Relaxed structures from a DFT study of one Cr atom on free-standing monolayer 1H-WSe2 with two neighbouring Se vacancies in the upper face

They can include metastable forms and reference structures, such as a clean host or a free molecule. Learned potentials proposed many of the starting structures, and made any amorphous part.

A slab (CrSe52W27, net moment 2 μB), relaxed in r2SCAN+rVV10:
80
Lattice="14.8463 8.5715 0 -14.8463 8.5715 0 0 0 17" pbc="T T F"
Se 0.836 15.671 6.59
Se -0.882 1.417 6.716
Se -2.506 4.349 6.834
Se 12.377 7.158 6.821
Se -12.396 9.975 6.849
Se -5.796 4.292 6.926
Se 0.81 4.265 6.884
Se -10.734 7.159 6.861
Se -7.444 7.164 6.944
Se -4.152 7.177 6.944
Se -0.838 7.168 6.926
Se -2.493 10.022 6.949
Se 0.813 9.992 6.932
Se 10.68 9.999 6.864
Se 2.455 12.832 6.857
Se 5.774 12.841 6.912
Se -0.819 12.855 6.873
Se 4.104 4.26 6.979
Se 7.408 4.293 6.991
Se 2.467 7.122 6.959
Se 5.766 7.125 6.987
Se 9.078 7.148 6.964
Se -9.106 10.021 6.97
Se -5.797 10.027 6.98
Se 4.115 9.977 6.95
Se 7.413 9.987 6.952
Se -4.125 12.877 6.955
W -0.658 16.645 8.317
W -2.462 2.413 8.436
W -12.541 7.995 8.42
W 0.836 13.946 8.431
W 0.702 2.256 8.457
W -0.856 5.219 8.541
W 4.086 13.82 8.524
W -2.413 13.875 8.548
W 4.036 2.33 8.615
W -7.448 5.246 8.592
W -4.133 5.242 8.574
W 2.431 5.198 8.608
W 9.086 5.254 8.636
W -9.125 8.099 8.594
W -5.8 8.107 8.624
W -2.486 8.111 8.606
W 0.812 8.093 8.605
W 4.105 8.085 8.634
W 7.431 8.098 8.634
W 10.798 8.127 8.559
W -7.455 10.958 8.649
W -4.122 10.98 8.63
W -0.818 10.979 8.589
W 2.452 10.965 8.583
W 5.761 10.955 8.606
W 9.081 10.957 8.587
W 5.748 5.222 8.655
Se 0.726 4.138 10.187
Se -2.454 4.233 10.201
Se -5.782 4.294 10.248
Se -10.891 7.142 10.17
Se -0.839 7.11 10.245
Se -12.639 9.802 10.178
Se 10.838 10.023 10.21
Se 5.718 12.885 10.237
Se -0.738 12.985 10.182
Se 2.404 12.964 10.175
Se -2.206 15.862 10.172
Se 4.053 4.233 10.29
Se 7.424 4.296 10.311
Se -7.477 7.144 10.269
Se -4.132 7.135 10.266
Se 2.437 7.109 10.28
Se 5.766 7.145 10.304
Se 9.149 7.182 10.266
Se -9.149 9.977 10.286
Se -5.781 10.013 10.296
Se -2.458 10.028 10.275
Se 0.816 10.018 10.262
Se 4.096 10.024 10.272
Se 7.435 10.02 10.274
Se -4.05 12.922 10.263
Cr -1.029 1.23 10.41

A slab (CrSe52W27, net moment 2 μB), relaxed in r2SCAN+rVV10:
80
Lattice="14.8463 8.5715 0 -14.8463 8.5715 0 0 0 17" pbc="T T F"
Cr 0.912 2.403 5.978
Se -0.957 1.375 7.277
Se 0.814 15.625 7.302
Se -2.519 4.312 7.537
Se -12.332 9.907 7.533
Se -2.429 15.704 7.532
Se -5.786 4.28 7.639
Se 0.837 4.335 7.55
Se -10.703 7.112 7.559
Se -0.835 7.177 7.621
Se 0.832 9.976 7.647
Se 10.701 10.007 7.578
Se -0.799 12.824 7.59
Se 2.486 12.795 7.568
Se 5.802 12.817 7.631
Se 4.142 4.246 7.671
Se -7.428 7.147 7.666
Se 2.501 7.13 7.66
Se 5.798 7.111 7.7
Se 9.106 7.131 7.667
Se -4.141 7.163 7.66
Se -9.077 10 7.685
Se -5.777 10.01 7.703
Se -2.48 10.01 7.668
Se 4.145 9.962 7.665
Se 7.435 9.968 7.665
Se -7.406 12.845 7.709
Se -4.101 12.859 7.672
W -0.629 16.743 8.984
W 0.621 2.247 9.072
W -2.368 2.376 9.115
W -12.531 7.902 9.112
W 0.882 13.904 9.142
W -0.853 5.213 9.217
W 10.829 8.126 9.25
W 4.112 13.791 9.239
W -7.427 5.227 9.313
W -4.119 5.222 9.284
W 2.475 5.191 9.295
W -9.121 8.077 9.306
W -5.782 8.09 9.346
W -2.471 8.095 9.32
W 0.829 8.069 9.31
W 4.134 8.071 9.346
W 7.465 8.08 9.345
W -10.795 10.899 9.306
W 2.479 10.939 9.3
W 5.789 10.932 9.325
W 9.1 10.948 9.298
W -0.799 10.956 9.307
W -2.381 13.851 9.26
W 5.77 5.203 9.361
W -7.436 10.939 9.368
W -4.104 10.966 9.351
W -5.73 13.816 9.351
Se 0.736 4.096 10.825
Se -12.724 9.772 10.799
Se -2.135 15.888 10.808
Se -2.416 4.184 10.883
Se -10.891 7.117 10.887
Se -0.823 7.076 10.947
Se 10.897 10.022 10.882
Se 2.434 12.934 10.899
Se -0.708 12.968 10.9
Se 4.065 4.211 10.993
Se -5.755 4.274 10.968
Se -7.468 7.129 10.985
Se -4.11 7.11 10.982
Se 2.458 7.085 10.982
Se 5.795 7.124 11.013
Se 9.198 7.18 10.974
Se -9.157 9.962 10.993
Se -5.765 9.997 11.02
Se -2.44 10.009 10.995
Se 0.837 9.988 10.974
Se 4.123 10.001 10.991
Se 7.468 9.997 10.991
Se -7.401 12.855 11.022
Se -4.021 12.916 10.981
Se 5.743 12.863 10.957

A slab (CrSe52W27, net moment 4 μB), relaxed in r2SCAN+rVV10:
80
Lattice="14.8463 8.5715 0 -14.8463 8.5715 0 0 0 17" pbc="T T F"
Cr 0.918 0.531 5.834
Se -0.872 1.42 7.481
Se 0.791 15.682 7.483
Se 2.511 1.451 7.661
Se -2.509 4.277 7.74
Se 0.825 4.286 7.709
Se -10.723 7.146 7.709
Se 12.378 7.149 7.652
Se 10.712 10.021 7.743
Se -0.813 12.842 7.744
Se 2.448 12.835 7.74
Se -5.789 4.289 7.802
Se 4.138 4.283 7.818
Se 7.428 4.291 7.847
Se 2.478 7.135 7.813
Se 5.78 7.136 7.845
Se 9.082 7.148 7.816
Se -7.43 7.154 7.813
Se -4.138 7.153 7.818
Se -0.837 7.155 7.788
Se -9.069 10.017 7.818
Se -5.778 10.012 7.845
Se -2.482 10.007 7.821
Se 0.818 9.989 7.803
Se 4.124 9.986 7.818
Se 7.423 9.993 7.82
Se 5.776 12.844 7.788
Se -4.117 12.866 7.817
W 0.733 2.259 9.235
W -12.524 8.079 9.235
W 14.086 8.136 9.172
W -2.377 2.305 9.315
W 0.806 13.936 9.316
W -0.838 5.197 9.394
W 2.453 5.198 9.445
W -9.12 8.1 9.445
W 10.811 8.124 9.407
W 4.081 13.822 9.394
W -2.407 13.876 9.407
W 4.073 2.353 9.457
W -7.441 5.241 9.467
W -4.127 5.222 9.454
W 5.767 5.229 9.506
W 9.098 5.255 9.492
W -5.785 8.095 9.495
W -2.475 8.093 9.478
W 0.816 8.082 9.467
W 4.116 8.089 9.495
W 7.444 8.1 9.495
W -7.436 10.955 9.506
W -4.111 10.972 9.495
W -0.815 10.973 9.461
W 2.457 10.962 9.455
W 5.769 10.957 9.477
W 9.093 10.954 9.46
Se 2.214 1.28 11.01
Se 0.755 4.102 11.003
Se -2.424 4.168 11.045
Se -10.918 7.177 11.004
Se 12.638 7.299 11.014
Se 2.397 12.963 11.045
Se 4.07 4.24 11.138
Se -5.773 4.283 11.128
Se -7.478 7.145 11.133
Se -4.118 7.118 11.141
Se -0.826 7.08 11.108
Se 2.447 7.097 11.133
Se 9.167 7.184 11.122
Se -9.14 9.98 11.138
Se -2.452 10.015 11.145
Se 0.821 10.005 11.129
Se 4.104 10.021 11.141
Se 7.446 10.015 11.144
Se 10.866 10.005 11.063
Se -4.043 12.922 11.122
Se 5.716 12.891 11.108
Se -0.75 12.983 11.064
Se 7.437 4.296 11.166
Se 5.779 7.146 11.162
Se -5.77 10.007 11.162

A slab (CrSe52W27), relaxed in r2SCAN+rVV10:
80
Lattice="14.8463 8.5715 0 -14.8463 8.5715 0 0 0 17" pbc="T T F"
Se -0.844 1.616 6.602
Se 12.25 7.081 6.821
Se -2.529 4.38 6.893
Se 10.665 10.062 6.889
Se -0.872 12.811 6.939
Se 2.551 12.786 6.888
Se 2.425 1.463 6.971
Se -5.803 4.326 6.991
Se 0.836 4.322 6.953
Se -10.716 7.144 6.962
Se 2.47 7.131 7.033
Se 5.759 7.118 7.05
Se 9.026 7.147 6.996
Se -7.434 7.179 7.037
Se -4.156 7.197 7.027
Se -0.847 7.189 6.996
Se 0.814 9.988 7.02
Se 4.142 9.953 7.011
Se 7.403 9.996 7.002
Se -4.138 12.859 7.044
Se 5.784 12.856 7.01
Se 4.117 4.272 7.06
Se 7.409 4.289 7.076
Se -9.106 10.019 7.07
Se -5.796 10.031 7.076
Se -2.493 10.02 7.052
Se 0.689 15.749 7.112
Cr 13.608 8.487 8.168
W -2.407 2.429 8.444
W 0.647 2.377 8.515
W 0.867 13.646 8.539
W -0.855 5.24 8.603
W -4.138 5.26 8.648
W -12.369 8.119 8.618
W 10.729 8.163 8.561
W 9.071 10.98 8.631
W 4.099 13.807 8.633
W 4.045 2.366 8.709
W 2.442 5.22 8.691
W 5.754 5.235 8.734
W -7.431 5.259 8.679
W 9.086 5.273 8.708
W -9.106 8.093 8.696
W -5.791 8.114 8.722
W -2.489 8.107 8.697
W 0.811 8.087 8.684
W 4.115 8.078 8.707
W 7.417 8.105 8.69
W 2.496 10.927 8.652
W 5.772 10.944 8.676
W -7.451 10.963 8.744
W -4.126 10.982 8.731
W -0.819 10.977 8.69
W -2.433 13.827 8.651
W 0.22 15.811 9.595
Se -2.444 4.207 10.242
Se 12.539 7.331 10.2
Se 10.853 10.061 10.204
Se 2.198 1.385 10.304
Se 0.709 4.191 10.274
Se -5.769 4.29 10.323
Se -10.818 7.132 10.325
Se -0.84 7.106 10.328
Se 9.141 7.219 10.318
Se 0.838 10 10.337
Se 7.452 10.025 10.336
Se 2.472 12.856 10.299
Se 5.749 12.869 10.32
Se 4.067 4.262 10.381
Se 7.43 4.314 10.391
Se -7.456 7.146 10.369
Se -4.127 7.13 10.359
Se 2.442 7.118 10.363
Se 5.775 7.153 10.379
Se -9.144 9.988 10.381
Se -5.782 10.018 10.398
Se -2.458 10.017 10.372
Se 4.126 9.998 10.352
Se -4.08 12.928 10.362
Se -0.78 12.944 10.363

A slab (CrSe52W27, net moment 2 μB), relaxed in r2SCAN+rVV10:
80
Lattice="14.8463 8.5715 0 -14.8463 8.5715 0 0 0 17" pbc="T T F"
Se 0.863 15.662 6.586
Se -0.844 1.404 6.718
Se 12.339 7.126 6.797
Se -2.494 4.293 6.896
Se 0.828 4.309 6.875
Se -10.738 7.172 6.898
Se -0.839 7.17 6.943
Se -12.397 9.978 6.883
Se 0.821 9.995 6.943
Se 10.736 10.016 6.92
Se -0.82 12.843 6.874
Se 2.466 12.835 6.872
Se 5.784 12.849 6.946
Se -5.781 4.286 6.97
Se 4.117 4.257 6.998
Se 7.41 4.284 7.012
Se 2.482 7.138 6.972
Se 5.776 7.128 7.006
Se 9.076 7.147 6.982
Se -7.442 7.158 6.982
Se -4.147 7.156 6.978
Se -9.109 10.017 7.002
Se -5.8 10.012 7.007
Se -2.495 10.013 6.966
Se 4.133 9.986 6.969
Se 7.435 9.992 6.982
Se -4.135 12.861 6.97
W -0.708 16.587 8.287
W -12.56 8.001 8.445
W 0.823 13.937 8.432
W -2.359 2.364 8.507
W 0.691 2.357 8.457
W 4.038 2.339 8.641
W -7.438 5.242 8.632
W -4.116 5.228 8.618
W -0.829 5.223 8.563
W 2.443 5.212 8.621
W -9.124 8.101 8.63
W -2.482 8.107 8.63
W 0.818 8.098 8.617
W 10.806 8.111 8.577
W -4.122 10.971 8.649
W -0.816 10.976 8.599
W 2.461 10.967 8.597
W 5.774 10.958 8.633
W 9.102 10.951 8.626
W 4.085 13.826 8.552
W -2.417 13.865 8.553
W 5.755 5.225 8.675
W 9.086 5.25 8.653
W -5.793 8.097 8.658
W 4.117 8.094 8.651
W 7.439 8.098 8.658
W -7.454 10.954 8.677
Se 2.164 1.257 10.208
Se -2.416 4.218 10.233
Se 0.75 4.187 10.219
Se -10.905 7.153 10.196
Se 10.872 10.005 10.233
Se -0.742 12.983 10.191
Se 2.393 12.964 10.187
Se -2.223 15.841 10.179
Se 4.061 4.244 10.31
Se -5.767 4.284 10.29
Se 7.428 4.296 10.333
Se -7.473 7.141 10.305
Se -4.119 7.13 10.299
Se -0.829 7.116 10.264
Se 2.447 7.123 10.293
Se 5.772 7.148 10.325
Se 9.156 7.177 10.286
Se -9.152 9.982 10.318
Se -5.777 10.008 10.323
Se -2.452 10.028 10.292
Se 0.821 10.021 10.273
Se 4.102 10.029 10.291
Se 7.446 10.016 10.305
Se -4.047 12.916 10.276
Se 5.718 12.887 10.267
Cr -0.64 0.99 10.414

A slab (CrSe52W27, net moment 4 μB), relaxed in r2SCAN+rVV10:
80
Lattice="14.8463 8.5715 0 -14.8463 8.5715 0 0 0 17" pbc="T T F"
Cr -0.886 16.624 5.863
Se -0.841 1.475 7.42
Se 0.873 15.657 7.407
Se -2.527 15.675 7.574
Se -2.495 4.279 7.7
Se 0.853 4.273 7.693
Se -10.716 7.168 7.694
Se -12.371 9.997 7.663
Se 10.727 10.022 7.701
Se -0.801 12.835 7.696
Se 2.464 12.831 7.697
Se -5.782 4.285 7.77
Se 4.135 4.263 7.799
Se -4.133 7.147 7.788
Se -0.825 7.149 7.756
Se 2.486 7.127 7.788
Se 5.776 7.125 7.817
Se 9.068 7.139 7.78
Se -7.427 7.151 7.788
Se -9.082 10.012 7.799
Se -5.784 10.001 7.816
Se -2.48 9.998 7.784
Se 0.826 9.983 7.768
Se 4.13 9.98 7.787
Se 7.426 9.987 7.785
Se -4.127 12.844 7.778
Se 5.783 12.845 7.757
Se -7.425 12.85 7.817
W -0.766 16.676 9.068
W 0.699 2.277 9.236
W -12.528 8.039 9.232
W -2.345 2.309 9.27
W 0.824 13.943 9.263
W -7.433 5.236 9.438
W -4.115 5.213 9.421
W -0.819 5.191 9.364
W 2.461 5.197 9.431
W -9.11 8.096 9.43
W -2.468 8.087 9.444
W 0.824 8.079 9.437
W 10.811 8.119 9.36
W -10.786 10.91 9.433
W 9.101 10.947 9.421
W -0.81 10.969 9.42
W 2.463 10.962 9.419
W 5.775 10.953 9.444
W 4.089 13.83 9.362
W -2.406 13.861 9.357
W 5.767 5.219 9.482
W -5.78 8.087 9.468
W 4.12 8.085 9.468
W 7.442 8.094 9.462
W -7.438 10.947 9.482
W -4.111 10.959 9.461
W -5.749 13.818 9.454
Se -2.204 15.861 10.94
Se 0.758 4.116 11.001
Se -2.408 4.16 11.01
Se -10.902 7.165 10.996
Se -12.655 9.834 10.977
Se 10.884 9.996 11.014
Se -0.745 12.987 11.012
Se 2.4 12.968 11.005
Se 4.076 4.23 11.118
Se -5.761 4.271 11.094
Se -7.465 7.135 11.112
Se -4.108 7.109 11.109
Se -0.82 7.077 11.077
Se 2.453 7.101 11.111
Se 5.783 7.14 11.134
Se 9.174 7.18 11.081
Se -9.14 9.977 11.118
Se -5.767 9.999 11.134
Se -2.444 10.012 11.108
Se 0.825 10.009 11.093
Se 4.109 10.022 11.109
Se 7.455 10.011 11.108
Se -7.403 12.863 11.137
Se -4.037 12.916 11.081
Se 5.722 12.886 11.076

A slab (CrSe52W27), relaxed in r2SCAN+rVV10:
80
Lattice="14.8463 8.5715 0 -14.8463 8.5715 0 0 0 17" pbc="T T F"
Se 0.851 15.656 6.589
Se -0.868 1.401 6.718
Se -2.495 4.333 6.838
Se -2.46 15.714 6.821
Se -5.785 4.279 6.929
Se 0.822 4.254 6.884
Se -10.723 7.148 6.863
Se -7.434 7.151 6.946
Se -4.142 7.163 6.946
Se -0.827 7.156 6.927
Se -12.388 9.964 6.853
Se -2.483 10.009 6.949
Se 0.824 9.98 6.932
Se 10.697 9.988 6.87
Se -0.809 12.841 6.872
Se 2.466 12.82 6.857
Se 5.786 12.83 6.914
Se 4.115 4.247 6.981
Se 2.478 7.11 6.96
Se 5.777 7.113 6.989
Se 9.089 7.136 6.966
Se -9.097 10.008 6.972
Se -5.788 10.014 6.981
Se 4.128 9.966 6.951
Se 7.425 9.975 6.955
Se -7.428 12.851 6.993
Se -4.116 12.863 6.955
W -0.648 16.624 8.317
W -2.441 2.402 8.442
W -12.531 7.981 8.421
W 0.844 13.931 8.43
W 0.707 2.254 8.46
W -0.844 5.207 8.543
W 4.096 13.809 8.526
W -2.403 13.861 8.548
W -7.437 5.233 8.595
W -4.121 5.229 8.577
W 2.442 5.187 8.61
W -9.114 8.087 8.597
W -5.789 8.094 8.626
W -2.476 8.098 8.607
W 0.823 8.081 8.605
W 4.116 8.074 8.635
W 7.442 8.086 8.636
W 10.809 8.113 8.562
W -10.8 10.89 8.617
W 5.772 10.943 8.608
W 9.093 10.944 8.59
W -4.112 10.967 8.63
W -0.807 10.966 8.588
W 2.463 10.953 8.583
W -5.75 13.813 8.637
W 5.759 5.21 8.657
W -7.445 10.946 8.651
Se 0.737 4.131 10.191
Se -2.441 4.223 10.204
Se -10.882 7.13 10.172
Se -0.828 7.099 10.246
Se -12.633 9.792 10.178
Se 10.853 10.01 10.212
Se 5.729 12.874 10.239
Se -0.728 12.972 10.182
Se 2.413 12.951 10.175
Se -2.198 15.845 10.174
Se 4.064 4.222 10.292
Se -5.77 4.281 10.25
Se -7.466 7.131 10.271
Se -4.121 7.123 10.267
Se 2.448 7.099 10.281
Se 5.777 7.133 10.305
Se 9.16 7.169 10.268
Se -9.139 9.965 10.289
Se -5.77 10 10.297
Se -2.447 10.016 10.275
Se 0.827 10.005 10.262
Se 4.107 10.012 10.273
Se 7.446 10.008 10.277
Se -7.412 12.855 10.312
Se -4.04 12.909 10.264
Cr -1.004 1.196 10.411
